Relaxed surfaces of TaZn10Cu2Al11Pd24 (P-3m1)

Miller indices refer to the conventional cell with roughly a = 8.6 Å, c = 10.6 Å. A slab's termination, or an adsorbate's site, needn't be the most stable one. Unless it was free, the lattice is the bulk crystal's, which may come from another functional.

A (01-12) slab (22 Al, 4 Cu, 48 Pd, 2 Ta and 20 Zn atoms), relaxed in r2SCAN with the first 48 atoms held:
96
Lattice="8.6063 0 0 0 18.2649 0 0 0 21.4602" pbc="T T F"
Zn 2.156 0.001 6.15
Zn 6.45 0.001 6.15
Zn 2.098 3.006 6.246
Zn 6.508 3.006 6.246
Zn 2.153 6.084 6.177
Zn 6.453 6.084 6.177
Al 2.144 12.167 6.182
Al 6.462 12.167 6.182
Al 2.146 15.228 6.222
Al 6.461 15.228 6.222
Pd 4.303 4.58 6.3
Pd 0 7.656 6.325
Pd 4.303 7.682 6.289
Al 2.112 9.143 6.258
Al 6.494 9.143 6.258
Pd 0 10.704 6.33
Pd 4.303 10.687 6.322
Pd 0 13.669 6.347
Pd 4.303 13.671 6.348
Pd 0 1.453 6.391
Pd 4.303 1.488 6.379
Pd 0 4.575 6.375
Pd 0 16.707 6.36
Pd 4.303 16.685 6.377
Al 0 0.011 8.389
Al 4.303 0.007 8.388
Cu 0 3.023 8.428
Zn 4.303 3.039 8.395
Pd 2.129 4.538 8.416
Pd 6.477 4.538 8.416
Zn 0 6.083 8.406
Ta 4.303 6.083 8.406
Pd 2.129 7.628 8.396
Pd 6.477 7.628 8.396
Cu 0 9.142 8.384
Zn 4.303 9.126 8.417
Pd 2.157 10.686 8.359
Pd 6.449 10.686 8.359
Al 0 12.155 8.423
Al 4.303 12.158 8.424
Pd 2.174 13.705 8.367
Pd 6.433 13.705 8.367
Zn 0 15.215 8.406
Al 4.303 15.215 8.406
Pd 2.174 16.725 8.445
Pd 6.433 16.725 8.445
Pd 2.157 1.479 8.453
Pd 6.449 1.479 8.453
Pd 0 1.496 10.495
Pd 4.303 1.502 10.52
Al 2.117 3.06 10.546
Al 6.489 3.06 10.546
Pd 0 4.554 10.543
Zn 2.138 6.097 10.524
Zn 6.468 6.097 10.524
Pd 0 7.645 10.543
Zn 2.154 9.119 10.538
Zn 6.453 9.119 10.538
Pd 4.303 10.64 10.528
Pd 0 10.658 10.485
Zn 2.173 12.153 10.533
Zn 6.434 12.153 10.533
Pd 0 13.671 10.475
Pd 4.303 13.725 10.476
Pd 0 16.742 10.49
Pd 4.303 16.74 10.489
Al 2.152 0.007 10.563
Al 6.455 0.007 10.563
Pd 4.303 4.526 10.583
Pd 4.303 7.61 10.574
Al 2.148 15.21 10.593
Al 6.458 15.21 10.593
Pd 2.137 1.529 12.578
Pd 6.469 1.529 12.578
Pd 2.141 4.557 12.611
Pd 6.465 4.557 12.611
Pd 2.131 7.534 12.624
Pd 6.475 7.534 12.624
Pd 2.141 10.64 12.607
Pd 6.465 10.64 12.607
Ta 0 12.149 12.621
Pd 2.166 13.701 12.589
Pd 6.44 13.701 12.589
Pd 2.119 16.811 12.582
Pd 6.488 16.811 12.582
Al 0 0.019 12.698
Al 0 3.051 12.727
Al 0 6.095 12.676
Cu 4.303 9.1 12.724
Cu 4.303 15.276 12.667
Al 4.303 18.236 12.715
Zn 4.303 3.022 12.845
Al 4.303 6.137 12.755
Zn 0 9.133 12.83
Zn 4.303 12.147 12.753
Zn 0 15.165 12.837

A (01-12) slab (22 Al, 4 Cu, 48 Pd, 2 Ta and 20 Zn atoms), relaxed in r2SCAN with the first 48 atoms held:
96
Lattice="8.6063 0 0 0 18.2649 0 0 0 21.4602" pbc="T T F"
Zn 4.303 3.015 6.098
Zn 0 9.123 6.12
Zn 0 15.182 6.088
Al 0 0.012 6.218
Al 0 3.037 6.195
Al 0 6.084 6.249
Al 4.303 6.13 6.19
Cu 4.303 9.1 6.222
Zn 4.303 12.156 6.186
Cu 4.303 15.267 6.25
Al 4.303 18.228 6.203
Pd 2.149 4.54 6.33
Pd 6.457 4.54 6.33
Pd 2.132 7.528 6.314
Pd 6.474 7.528 6.314
Pd 2.142 10.643 6.331
Pd 6.464 10.643 6.331
Ta 0 12.153 6.315
Pd 2.141 1.516 6.367
Pd 6.465 1.516 6.367
Pd 2.162 13.718 6.355
Pd 6.445 13.718 6.355
Pd 2.122 16.804 6.366
Pd 6.484 16.804 6.366
Pd 0 4.529 8.348
Pd 0 1.507 8.391
Pd 4.303 1.47 8.384
Al 2.148 3.048 8.421
Al 6.458 3.048 8.421
Pd 4.303 4.536 8.37
Zn 2.147 6.088 8.407
Zn 6.46 6.088 8.407
Pd 0 7.593 8.388
Pd 4.303 7.611 8.368
Zn 2.152 9.124 8.401
Zn 6.455 9.124 8.401
Pd 0 10.637 8.433
Pd 4.303 10.655 8.413
Zn 2.157 12.161 8.395
Zn 6.45 12.161 8.395
Pd 0 13.712 8.431
Al 2.155 15.201 8.381
Al 6.452 15.201 8.381
Pd 4.303 16.741 8.41
Pd 0 16.778 8.418
Al 2.152 18.257 8.401
Al 6.455 18.257 8.401
Pd 4.303 13.72 8.453
Pd 2.169 1.487 10.456
Pd 6.437 1.487 10.456
Cu 0 3.004 10.512
Zn 4.303 3.064 10.544
Pd 2.129 4.549 10.499
Pd 6.477 4.549 10.499
Zn 0 6.106 10.51
Pd 2.14 7.613 10.542
Pd 6.466 7.613 10.542
Cu 0 9.144 10.536
Zn 4.303 9.117 10.528
Pd 2.155 10.666 10.535
Pd 6.451 10.666 10.535
Al 4.303 12.144 10.534
Pd 2.159 13.695 10.516
Pd 6.447 13.695 10.516
Pd 2.172 16.74 10.467
Pd 6.434 16.74 10.467
Al 0 0.011 10.57
Ta 4.303 6.084 10.623
Al 0 12.13 10.555
Zn 0 15.225 10.562
Al 4.303 15.196 10.566
Al 4.303 18.259 10.558
Pd 0 4.587 12.54
Pd 0 1.457 12.557
Pd 4.303 1.496 12.552
Pd 0 7.653 12.606
Pd 0 10.682 12.614
Pd 4.303 10.677 12.614
Pd 0 13.661 12.592
Pd 4.303 13.659 12.588
Pd 0 16.717 12.596
Pd 4.303 16.686 12.565
Zn 2.093 3.009 12.682
Zn 6.513 3.009 12.682
Pd 4.303 4.562 12.683
Pd 4.303 7.69 12.696
Al 2.111 9.143 12.674
Al 6.496 9.143 12.674
Al 2.143 12.158 12.736
Al 6.463 12.158 12.736
Al 2.142 15.219 12.695
Al 6.465 15.219 12.695
Zn 2.158 0.008 12.785
Zn 6.448 0.008 12.785
Zn 2.148 6.077 12.782
Zn 6.458 6.077 12.782

A (01-12) slab with H added as an adsorbate (22 Al, 4 Cu, 1 H, 48 Pd, 2 Ta and 20 Zn atoms), relaxed in r2SCAN with the first 48 atoms held:
97
Lattice="8.6063 0 0 0 18.2649 0 0 0 21.4602" pbc="T T F"
Zn 2.156 0.001 6.15
Zn 6.45 0.001 6.15
Zn 2.098 3.006 6.246
Zn 6.508 3.006 6.246
Zn 2.153 6.084 6.177
Zn 6.453 6.084 6.177
Al 2.144 12.167 6.182
Al 6.462 12.167 6.182
Al 2.146 15.228 6.222
Al 6.461 15.228 6.222
Pd 4.303 4.58 6.3
Pd 0 7.656 6.325
Pd 4.303 7.682 6.289
Al 2.112 9.143 6.258
Al 6.494 9.143 6.258
Pd 0 10.704 6.33
Pd 4.303 10.687 6.322
Pd 0 13.669 6.347
Pd 4.303 13.671 6.348
Pd 0 1.453 6.391
Pd 4.303 1.488 6.379
Pd 0 4.575 6.375
Pd 0 16.707 6.36
Pd 4.303 16.685 6.377
Al 0 0.011 8.389
Al 4.303 0.007 8.388
Cu 0 3.023 8.428
Zn 4.303 3.039 8.395
Pd 2.129 4.538 8.416
Pd 6.477 4.538 8.416
Zn 0 6.083 8.406
Ta 4.303 6.083 8.406
Pd 2.129 7.628 8.396
Pd 6.477 7.628 8.396
Cu 0 9.142 8.384
Zn 4.303 9.126 8.417
Pd 2.157 10.686 8.359
Pd 6.449 10.686 8.359
Al 0 12.155 8.423
Al 4.303 12.158 8.424
Pd 2.174 13.705 8.367
Pd 6.433 13.705 8.367
Zn 0 15.215 8.406
Al 4.303 15.215 8.406
Pd 2.174 16.725 8.445
Pd 6.433 16.725 8.445
Pd 2.157 1.479 8.453
Pd 6.449 1.479 8.453
Pd 0.007 1.508 10.495
Pd 4.312 1.513 10.522
Al 2.127 3.066 10.547
Al 6.496 3.067 10.548
Pd 0.008 4.549 10.539
Zn 2.143 6.094 10.525
Zn 6.481 6.094 10.525
Pd 0.014 7.631 10.537
Zn 6.462 9.099 10.523
Pd 4.301 10.634 10.53
Pd 0.013 10.65 10.494
Zn 2.171 12.147 10.521
Zn 6.442 12.152 10.534
Pd 0.012 13.671 10.48
Pd 4.3 13.723 10.481
Pd 0.012 16.761 10.481
Pd 4.309 16.761 10.477
Al 2.161 0.015 10.564
Al 6.464 0.013 10.561
Pd 4.312 4.527 10.583
Pd 4.307 7.59 10.573
Zn 2.164 9.115 10.564
Al 2.163 15.214 10.629
Al 6.468 15.225 10.575
Pd 2.148 1.546 12.577
Pd 6.475 1.535 12.574
Pd 2.153 4.552 12.615
Pd 6.476 4.554 12.616
Pd 2.133 7.514 12.636
Pd 6.494 7.528 12.626
Pd 2.208 10.646 12.633
Pd 6.471 10.595 12.59
Ta 8.57 12.135 12.627
Pd 2.205 13.669 12.601
Pd 6.462 13.741 12.572
Cu 4.305 15.301 12.641
Pd 2.125 16.847 12.586
Pd 6.499 16.817 12.572
Al 0.006 0.032 12.696
Al 0.009 3.06 12.733
Al 0.009 6.079 12.677
Cu 4.313 9.052 12.715
Zn 4.389 12.157 12.687
Al 4.316 18.251 12.714
Al 4.318 6.134 12.762
Zn 0.028 9.119 12.808
Zn 0.03 15.18 12.808
Zn 4.315 3.03 12.855
H 1.61 12.091 13.706

A (01-12) slab with H added as an adsorbate (22 Al, 4 Cu, 1 H, 48 Pd, 2 Ta and 20 Zn atoms), relaxed in r2SCAN with the first 48 atoms held:
97
Lattice="8.6063 0 0 0 18.2649 0 0 0 21.4602" pbc="T T F"
Zn 4.303 3.015 6.098
Zn 0 9.123 6.12
Zn 0 15.182 6.088
Al 0 0.012 6.218
Al 0 3.037 6.195
Al 0 6.084 6.249
Al 4.303 6.13 6.19
Cu 4.303 9.1 6.222
Zn 4.303 12.156 6.186
Cu 4.303 15.267 6.25
Al 4.303 18.228 6.203
Pd 2.149 4.54 6.33
Pd 6.457 4.54 6.33
Pd 2.132 7.528 6.314
Pd 6.474 7.528 6.314
Pd 2.142 10.643 6.331
Pd 6.464 10.643 6.331
Ta 0 12.153 6.315
Pd 2.141 1.516 6.367
Pd 6.465 1.516 6.367
Pd 2.162 13.718 6.355
Pd 6.445 13.718 6.355
Pd 2.122 16.804 6.366
Pd 6.484 16.804 6.366
Pd 0 4.529 8.348
Pd 0 1.507 8.391
Pd 4.303 1.47 8.384
Al 2.148 3.048 8.421
Al 6.458 3.048 8.421
Pd 4.303 4.536 8.37
Zn 2.147 6.088 8.407
Zn 6.46 6.088 8.407
Pd 0 7.593 8.388
Pd 4.303 7.611 8.368
Zn 2.152 9.124 8.401
Zn 6.455 9.124 8.401
Pd 0 10.637 8.433
Pd 4.303 10.655 8.413
Zn 2.157 12.161 8.395
Zn 6.45 12.161 8.395
Pd 0 13.712 8.431
Al 2.155 15.201 8.381
Al 6.452 15.201 8.381
Pd 4.303 16.741 8.41
Pd 0 16.778 8.418
Al 2.152 18.257 8.401
Al 6.455 18.257 8.401
Pd 4.303 13.72 8.453
Pd 2.167 1.475 10.451
Pd 6.445 1.475 10.452
Cu 0.003 3.029 10.54
Zn 4.305 3.057 10.527
Pd 2.127 4.558 10.501
Pd 6.481 4.553 10.49
Zn 0 6.112 10.498
Pd 2.144 7.612 10.547
Pd 6.463 7.616 10.536
Zn 4.303 9.13 10.517
Pd 2.148 10.674 10.524
Pd 6.462 10.673 10.525
Al 4.306 12.141 10.529
Pd 2.16 13.692 10.517
Pd 6.451 13.693 10.517
Pd 2.174 16.726 10.463
Pd 6.436 16.725 10.462
Al 4.305 18.248 10.547
Al 0.002 0.003 10.563
Ta 4.309 6.08 10.638
Cu 0.002 9.118 10.57
Al 0.001 12.127 10.556
Zn 0.003 15.219 10.553
Al 4.305 15.188 10.558
Pd 0.004 1.447 12.546
Pd 4.31 1.477 12.534
Pd 0.024 4.645 12.588
Pd 0.003 10.67 12.613
Pd 4.307 10.69 12.607
Pd 0.004 13.665 12.589
Pd 4.307 13.656 12.585
Pd 0.006 16.706 12.584
Pd 4.308 16.671 12.553
Zn 2.09 3.004 12.658
Zn 6.536 3.013 12.651
Pd 4.311 4.513 12.672
Pd 0.026 7.589 12.665
Pd 4.315 7.721 12.686
Al 2.117 9.148 12.66
Al 6.509 9.141 12.651
Al 2.145 12.151 12.73
Al 6.47 12.151 12.73
Al 2.151 15.212 12.699
Al 6.465 15.212 12.699
Zn 2.216 6.08 12.772
Zn 6.409 6.081 12.78
Zn 2.164 18.254 12.772
Zn 6.454 18.251 12.771
H 8.22 6.059 13.623

A (01-12) slab with H added as an adsorbate (22 Al, 4 Cu, 1 H, 48 Pd, 2 Ta and 20 Zn atoms), relaxed in r2SCAN with the first 48 atoms held:
97
Lattice="8.6063 0 0 0 18.2649 0 0 0 21.4602" pbc="T T F"
Zn 2.156 0.001 6.15
Zn 6.45 0.001 6.15
Zn 2.098 3.006 6.246
Zn 6.508 3.006 6.246
Zn 2.153 6.084 6.177
Zn 6.453 6.084 6.177
Al 2.144 12.167 6.182
Al 6.462 12.167 6.182
Al 2.146 15.228 6.222
Al 6.461 15.228 6.222
Pd 4.303 4.58 6.3
Pd 0 7.656 6.325
Pd 4.303 7.682 6.289
Al 2.112 9.143 6.258
Al 6.494 9.143 6.258
Pd 0 10.704 6.33
Pd 4.303 10.687 6.322
Pd 0 13.669 6.347
Pd 4.303 13.671 6.348
Pd 0 1.453 6.391
Pd 4.303 1.488 6.379
Pd 0 4.575 6.375
Pd 0 16.707 6.36
Pd 4.303 16.685 6.377
Al 0 0.011 8.389
Al 4.303 0.007 8.388
Cu 0 3.023 8.428
Zn 4.303 3.039 8.395
Pd 2.129 4.538 8.416
Pd 6.477 4.538 8.416
Zn 0 6.083 8.406
Ta 4.303 6.083 8.406
Pd 2.129 7.628 8.396
Pd 6.477 7.628 8.396
Cu 0 9.142 8.384
Zn 4.303 9.126 8.417
Pd 2.157 10.686 8.359
Pd 6.449 10.686 8.359
Al 0 12.155 8.423
Al 4.303 12.158 8.424
Pd 2.174 13.705 8.367
Pd 6.433 13.705 8.367
Zn 0 15.215 8.406
Al 4.303 15.215 8.406
Pd 2.174 16.725 8.445
Pd 6.433 16.725 8.445
Pd 2.157 1.479 8.453
Pd 6.449 1.479 8.453
Pd 0 1.504 10.498
Pd 4.303 1.51 10.52
Al 2.12 3.066 10.55
Al 6.487 3.066 10.55
Pd 0 4.546 10.543
Zn 2.139 6.092 10.521
Zn 6.467 6.092 10.521
Pd 0 7.619 10.528
Zn 2.146 9.119 10.522
Zn 6.46 9.119 10.522
Pd 0 10.651 10.498
Pd 4.303 10.651 10.53
Zn 2.146 12.154 10.526
Zn 6.461 12.154 10.526
Pd 0 13.692 10.483
Pd 4.303 13.722 10.473
Pd 4.303 16.74 10.488
Pd 0 16.774 10.478
Al 2.157 0.015 10.558
Al 6.449 0.015 10.558
Pd 4.303 4.53 10.584
Pd 4.303 7.611 10.578
Al 2.142 15.216 10.575
Al 6.465 15.216 10.575
Pd 2.139 1.534 12.576
Pd 6.467 1.534 12.576
Pd 2.14 4.558 12.614
Pd 6.466 4.558 12.614
Pd 2.135 7.536 12.612
Pd 6.471 7.536 12.612
Pd 2.13 10.64 12.579
Pd 6.477 10.64 12.579
Pd 2.15 13.709 12.558
Pd 6.456 13.709 12.558
Pd 2.126 16.817 12.565
Pd 6.48 16.817 12.565
Al 0 0.02 12.701
Al 0 3.058 12.738
Al 0 6.094 12.679
Cu 4.303 9.11 12.728
Zn 4.303 12.16 12.74
Cu 4.303 15.259 12.664
Al 4.303 18.249 12.711
Al 4.303 6.137 12.754
Zn 0 9.104 12.771
Ta 0 12.156 12.84
Zn 0 15.205 12.798
Zn 4.303 3.031 12.851
H 0 12.124 14.608

A (01-12) slab with N added as an adsorbate (22 Al, 4 Cu, 1 N, 48 Pd, 2 Ta and 20 Zn atoms), relaxed in r2SCAN with the first 48 atoms held:
97
Lattice="8.6063 0 0 0 18.2649 0 0 0 21.4602" pbc="T T F"
Zn 2.156 0.001 6.15
Zn 6.45 0.001 6.15
Zn 2.098 3.006 6.246
Zn 6.508 3.006 6.246
Zn 2.153 6.084 6.177
Zn 6.453 6.084 6.177
Al 2.144 12.167 6.182
Al 6.462 12.167 6.182
Al 2.146 15.228 6.222
Al 6.461 15.228 6.222
Pd 4.303 4.58 6.3
Pd 0 7.656 6.325
Pd 4.303 7.682 6.289
Al 2.112 9.143 6.258
Al 6.494 9.143 6.258
Pd 0 10.704 6.33
Pd 4.303 10.687 6.322
Pd 0 13.669 6.347
Pd 4.303 13.671 6.348
Pd 0 1.453 6.391
Pd 4.303 1.488 6.379
Pd 0 4.575 6.375
Pd 0 16.707 6.36
Pd 4.303 16.685 6.377
Al 0 0.011 8.389
Al 4.303 0.007 8.388
Cu 0 3.023 8.428
Zn 4.303 3.039 8.395
Pd 2.129 4.538 8.416
Pd 6.477 4.538 8.416
Zn 0 6.083 8.406
Ta 4.303 6.083 8.406
Pd 2.129 7.628 8.396
Pd 6.477 7.628 8.396
Cu 0 9.142 8.384
Zn 4.303 9.126 8.417
Pd 2.157 10.686 8.359
Pd 6.449 10.686 8.359
Al 0 12.155 8.423
Al 4.303 12.158 8.424
Pd 2.174 13.705 8.367
Pd 6.433 13.705 8.367
Zn 0 15.215 8.406
Al 4.303 15.215 8.406
Pd 2.174 16.725 8.445
Pd 6.433 16.725 8.445
Pd 2.157 1.479 8.453
Pd 6.449 1.479 8.453
Al 2.132 0.037 10.541
Al 6.437 0.036 10.545
Pd 4.287 1.536 10.518
Pd 8.588 1.499 10.499
Al 2.106 3.078 10.54
Al 6.469 3.079 10.542
Pd 8.592 4.546 10.542
Zn 2.121 6.092 10.519
Zn 6.463 6.097 10.52
Pd 8.602 7.628 10.537
Zn 2.142 9.121 10.533
Zn 6.451 9.098 10.519
Pd 4.314 10.626 10.512
Pd 8.581 10.642 10.469
Zn 2.151 12.107 10.533
Pd 0.027 13.65 10.471
Pd 4.301 13.721 10.475
Pd 8.576 16.735 10.534
Pd 4.284 16.781 10.466
Pd 4.291 4.541 10.588
Pd 4.289 7.591 10.577
Zn 6.452 12.176 10.569
Al 2.131 15.23 10.595
Al 6.447 15.203 10.592
Pd 2.24 13.655 12.526
Pd 2.109 1.572 12.569
Pd 6.441 1.571 12.572
Pd 2.119 4.568 12.616
Pd 6.447 4.568 12.615
Pd 2.113 7.531 12.617
Pd 6.455 7.527 12.623
Pd 2.136 10.602 12.625
Pd 6.455 10.579 12.575
Pd 6.213 13.766 12.612
Cu 4.212 15.365 12.616
Pd 2.084 16.896 12.565
Pd 6.429 16.883 12.552
Al 4.265 0.036 12.711
Al 8.564 0.063 12.72
Al 8.583 3.077 12.745
Al 8.585 6.093 12.684
Cu 4.285 9.071 12.721
Zn 4.28 12.061 12.716
Al 4.284 6.133 12.769
Zn 8.6 9.103 12.798
Ta 8.564 12.185 12.792
Zn 4.276 3.052 12.868
Zn 0.015 15.273 12.857
N 8.044 13.64 13.774

A (01-12) slab with N added as an adsorbate (22 Al, 4 Cu, 1 N, 48 Pd, 2 Ta and 20 Zn atoms), relaxed in r2SCAN with the first 48 atoms held:
97
Lattice="8.6063 0 0 0 18.2649 0 0 0 21.4602" pbc="T T F"
Zn 2.156 0.001 6.15
Zn 6.45 0.001 6.15
Zn 2.098 3.006 6.246
Zn 6.508 3.006 6.246
Zn 2.153 6.084 6.177
Zn 6.453 6.084 6.177
Al 2.144 12.167 6.182
Al 6.462 12.167 6.182
Al 2.146 15.228 6.222
Al 6.461 15.228 6.222
Pd 4.303 4.58 6.3
Pd 0 7.656 6.325
Pd 4.303 7.682 6.289
Al 2.112 9.143 6.258
Al 6.494 9.143 6.258
Pd 0 10.704 6.33
Pd 4.303 10.687 6.322
Pd 0 13.669 6.347
Pd 4.303 13.671 6.348
Pd 0 1.453 6.391
Pd 4.303 1.488 6.379
Pd 0 4.575 6.375
Pd 0 16.707 6.36
Pd 4.303 16.685 6.377
Al 0 0.011 8.389
Al 4.303 0.007 8.388
Cu 0 3.023 8.428
Zn 4.303 3.039 8.395
Pd 2.129 4.538 8.416
Pd 6.477 4.538 8.416
Zn 0 6.083 8.406
Ta 4.303 6.083 8.406
Pd 2.129 7.628 8.396
Pd 6.477 7.628 8.396
Cu 0 9.142 8.384
Zn 4.303 9.126 8.417
Pd 2.157 10.686 8.359
Pd 6.449 10.686 8.359
Al 0 12.155 8.423
Al 4.303 12.158 8.424
Pd 2.174 13.705 8.367
Pd 6.433 13.705 8.367
Zn 0 15.215 8.406
Al 4.303 15.215 8.406
Pd 2.174 16.725 8.445
Pd 6.433 16.725 8.445
Pd 2.157 1.479 8.453
Pd 6.449 1.479 8.453
Pd 0 10.641 10.442
Al 2.151 0.041 10.537
Al 6.456 0.041 10.537
Pd 0 1.497 10.503
Pd 4.303 1.54 10.517
Al 2.122 3.078 10.54
Al 6.485 3.078 10.54
Pd 0 4.544 10.541
Zn 2.133 6.091 10.519
Zn 6.474 6.091 10.519
Pd 0 7.625 10.536
Zn 2.15 9.103 10.528
Zn 6.456 9.103 10.528
Pd 4.303 10.626 10.524
Pd 0 13.637 10.46
Pd 4.303 13.712 10.488
Pd 0 16.742 10.521
Pd 4.303 16.783 10.474
Pd 4.303 4.539 10.589
Pd 4.303 7.586 10.574
Zn 2.155 12.142 10.57
Zn 6.452 12.142 10.57
Al 2.147 15.215 10.591
Al 6.459 15.215 10.591
Pd 2.162 16.895 12.549
Pd 6.444 16.895 12.549
Pd 2.133 1.57 12.571
Pd 6.474 1.57 12.571
Pd 2.141 4.56 12.617
Pd 6.466 4.56 12.617
Pd 2.13 7.517 12.623
Pd 6.477 7.517 12.623
Pd 2.177 10.569 12.608
Pd 6.429 10.569 12.608
Pd 2.218 13.739 12.587
Pd 6.388 13.739 12.587
Cu 4.303 15.305 12.61
Al 0 0.053 12.723
Al 4.303 0.059 12.715
Al 0 3.078 12.748
Al 0 6.084 12.685
Cu 4.303 9.03 12.732
Zn 4.303 12.137 12.705
Al 4.303 6.129 12.77
Zn 0 9.07 12.824
Ta 0 12.028 12.76
Zn 4.303 3.05 12.872
Zn 0 15.418 12.886
N 0 13.638 13.63
